Relaxed surfaces of CsSeH (P21/m)

Miller indices refer to the conventional cell with roughly a = 5.0 Å, b = 5.6 Å, c = 7.5 Å, beta = 102.0°. A slab's termination, or an adsorbate's site, needn't be the most stable one. Unless it was free, the lattice is the bulk crystal's, which may come from another functional.

A (001) slab (4 Cs, 4 H and 4 Se atoms), relaxed in r2SCAN:
12
Lattice="5.0255 0 0 0 5.6496 0 0 0 29.6338" pbc="T T F"
H 2.914 4.237 8.088
Cs 1.042 1.412 9.409
Se 3.589 4.237 9.39
Cs 2.784 4.237 12.948
Se 0.245 1.412 13.028
H 1.3 1.412 14.05
H 0.771 4.237 15.584
Se 1.826 4.237 16.606
Cs 4.312 1.412 16.686
Se 3.507 1.412 20.244
Cs 1.028 4.237 20.225
H 4.183 1.412 21.546

A (001) slab (4 Cs, 4 H and 4 Se atoms), relaxed in r2SCAN:
12
Lattice="5.0255 0 0 0 5.6496 0 0 0 27.6566" pbc="T T F"
Cs 2.876 4.237 8.33
Se 0.381 1.412 8.389
H 1.339 1.412 9.504
H 0.858 4.237 10.937
Cs 4.394 1.412 12.025
Se 1.921 4.237 11.95
Cs 1.225 4.237 15.632
Se 3.698 1.412 15.706
H 4.761 1.412 16.72
H 4.28 4.237 18.152
Cs 2.743 1.412 19.327
Se 0.212 4.237 19.267

A (110) slab (8 Cs, 8 H and 8 Se atoms), relaxed in r2SCAN:
24
Lattice="7.5613 0 0 0.9819 7.5421 0 0 0 29.4689" pbc="T T F"
H 1.174 0.759 8.002
Se 0.745 1.226 9.325
Cs 4.55 1.246 9.257
Cs 1.236 4.978 9.321
Se 5.011 5.027 9.296
H 4.355 5.828 10.34
H 6.768 7.222 11.885
Se 5.099 0.518 12.876
Cs 1.336 0.603 12.873
Cs 5.558 4.268 12.927
Se 1.79 4.368 12.932
H 1.082 5.194 13.917
H 3.525 6.593 15.551
Se 2.817 7.419 16.537
Cs 6.61 7.519 16.542
Cs 2.289 3.641 16.596
Se 6.088 3.727 16.593
H 5.4 4.565 17.584
H 7.813 5.959 19.129
Se 2.88 3.019 20.144
Cs 3.371 6.809 20.148
Cs 6.636 2.999 20.212
Se 7.157 6.76 20.173
H 2.451 3.486 21.467

A (111) slab (10 Cs, 10 H and 10 Se atoms), relaxed in r2SCAN:
30
Lattice="7.5613 0 0 -3.2393 8.9035 0 0 0 30.4894" pbc="T T F"
Se 5.159 2.264 8.41
Cs 1.425 2.269 8.461
H 2.022 5.887 8.632
H 4.779 2.616 9.786
Cs -2.04 5.615 9.912
Se 1.706 5.511 10.015
Se 1.664 0.114 11.422
Cs 2.153 8.895 11.354
H -0.818 3.06 11.67
H 0.807 0.568 12.524
Se 6.056 3.449 12.909
Cs 2.293 3.525 12.982
Cs -1.025 6.858 14.47
Se 2.764 6.908 14.497
H 3.516 1.01 14.744
H 2.073 7.259 15.745
Se 2.825 1.36 15.992
Cs 6.614 1.411 16.02
Cs 3.296 4.744 17.508
Se -0.467 4.819 17.581
H -2.779 7.701 17.966
H -1.155 5.208 18.819
Se 3.925 8.154 19.067
Cs 0.196 8.277 19.135
Se 3.883 2.758 20.474
Cs 0.068 2.654 20.577
H 0.809 5.653 20.703
H 3.567 2.382 21.857
Cs 4.163 5.999 22.029
Se 0.429 6.005 22.079

A (11-1) slab (8 Cs, 8 H and 8 Se atoms), relaxed in r2SCAN:
24
Lattice="7.5613 0 0 -2.3582 7.9179 0 0 0 28.7321" pbc="T T F"
H 0.645 6.843 8.216
Se 0.814 5.393 8.364
Cs 4.59 5.356 8.402
H 4.591 1.202 9.098
Cs 0.636 2.282 10.055
Se 4.398 2.192 10.163
Cs 1.334 6.794 11.746
Se 5.167 6.892 11.713
H 6.641 0.105 12.027
H 1.758 2.273 13.175
Se 1 3.482 13.524
Cs 4.795 3.58 13.477
Se 4.102 0.29 15.208
Cs 0.308 0.192 15.255
H 3.344 1.499 15.557
H 6.022 3.667 16.705
Se 5.139 4.797 17.019
Cs 1.41 4.895 16.986
Se 0.704 1.58 18.569
Cs 4.466 1.49 18.678
H 0.511 2.57 19.634
Cs -1.846 6.334 20.33
Se 1.93 6.296 20.368
H 2.099 4.847 20.516

A (111) slab (10 Cs, 10 H and 10 Se atoms), relaxed in r2SCAN:
30
Lattice="7.5613 0 0 -3.2393 8.9035 0 0 0 33.0571" pbc="T T F"
H -2.169 7.145 8.415
Se -2.227 7.908 9.663
Cs 1.564 7.904 9.712
Cs 1.236 2.129 11.282
Se 5.002 2.234 11.316
H 2.659 5.118 11.486
Se 1.778 5.587 12.562
Cs -1.959 5.664 12.567
H 4.462 2.448 12.665
Se 1.816 0.066 14.297
Cs 2.343 8.867 14.305
H -0.821 3.104 14.391
H 1.147 0.453 15.546
Se 6.108 3.462 15.667
Cs 2.348 3.556 15.71
Cs -0.98 6.762 17.347
Se 2.821 6.856 17.39
H 3.459 0.961 17.511
H 2.188 7.214 18.666
Se 2.791 1.348 18.76
Cs 6.586 1.451 18.752
H 4.467 7.869 20.393
Se -0.41 4.73 20.495
Cs 3.327 4.654 20.49
H -1.292 5.2 21.571
Se 3.926 8.083 21.741
Cs 0.132 8.188 21.775
Cs -0.196 2.414 23.345
Se 3.594 2.409 23.394
H 3.537 3.173 24.643

A (11-1) slab (8 Cs, 8 H and 8 Se atoms), relaxed in r2SCAN:
24
Lattice="7.5613 0 0 -2.3582 7.9179 0 0 0 29.6386" pbc="T T F"
H 0.848 2.389 7.768
Cs 4.367 3.297 8.682
Se 0.561 3.41 8.783
Cs 0.386 0.226 10.6
Se 4.134 0.252 10.599
H 3.546 1.448 11.22
H 5.799 3.538 11.63
Cs 1.265 4.807 12.047
Se 5.002 4.693 12.064
Se 0.89 1.564 14.018
Cs 4.649 1.472 14.118
H 0.173 2.756 14.487
H 2.471 4.787 15.152
Cs 5.556 6.072 15.52
Se 1.753 5.98 15.62
Cs 1.378 2.737 17.592
Se 5.202 2.85 17.574
H 4.406 4.006 18.008
H -0.903 6.095 18.419
Se -1.49 7.291 19.039
Cs 2.258 7.318 19.039
Se 2.082 4.134 20.855
Cs 5.838 4.246 20.956
H 1.795 5.155 21.87

A (001) slab (6 Cs, 6 H and 6 Se atoms), relaxed in r2SCAN with the first 8 atoms held:
18
Lattice="5.0255 0 0 0 5.6496 0 0 0 37.0946" pbc="T T F"
H 1.26 1.412 13.983
H 0.811 4.237 15.651
Cs 4.358 1.412 16.725
Se 1.886 4.237 16.651
Se 3.734 1.412 20.443
Cs 1.261 4.237 20.37
H 4.808 1.412 21.444
H 4.359 4.237 23.112
H 2.785 4.237 8.094
Cs 0.946 1.412 9.392
Se 3.494 4.237 9.379
Cs 2.713 4.237 12.948
Se 0.159 1.412 13.013
Cs 2.906 1.412 24.147
Se 0.435 4.237 24.081
Se 2.125 1.412 27.716
Cs 4.673 4.237 27.703
H 2.834 1.412 29.001

A (110) slab (12 Cs, 12 H and 12 Se atoms), relaxed in r2SCAN with the first 12 atoms held:
36
Lattice="7.5613 0 0 0.9819 7.5421 0 0 0 36.8978" pbc="T T F"
H 3.508 6.606 15.619
Cs 5.619 0.013 16.541
Cs 2.227 3.683 16.642
Se 6.034 3.759 16.623
Se 2.794 7.478 16.56
H 5.32 4.632 17.564
H 7.729 6.056 19.333
Se 2.694 3.21 20.338
Se 7.015 6.928 20.274
Cs 3.261 7.005 20.255
Cs 6.448 3.133 20.357
H 1.98 4.082 21.279
H 1.174 0.759 8.002
Se 0.745 1.226 9.325
Cs 4.55 1.246 9.257
Cs 1.236 4.978 9.321
Se 5.011 5.027 9.296
H 4.355 5.828 10.34
H 6.768 7.222 11.885
Se 5.099 0.518 12.876
Cs 1.336 0.603 12.873
Cs 5.558 4.268 12.927
Se 1.79 4.368 12.932
H 1.082 5.194 13.917
H 4.406 5.494 22.98
Cs 3.17 2.542 24.025
Se 6.969 2.628 24.022
Se 3.698 6.32 23.966
Cs 7.491 6.42 23.971
H 6.282 3.466 25.013
H 1.133 4.86 26.558
Se 3.761 1.92 27.573
Cs 7.517 1.9 27.641
Cs 4.252 5.71 27.577
Se 8.038 5.661 27.602
H 3.332 2.387 28.896
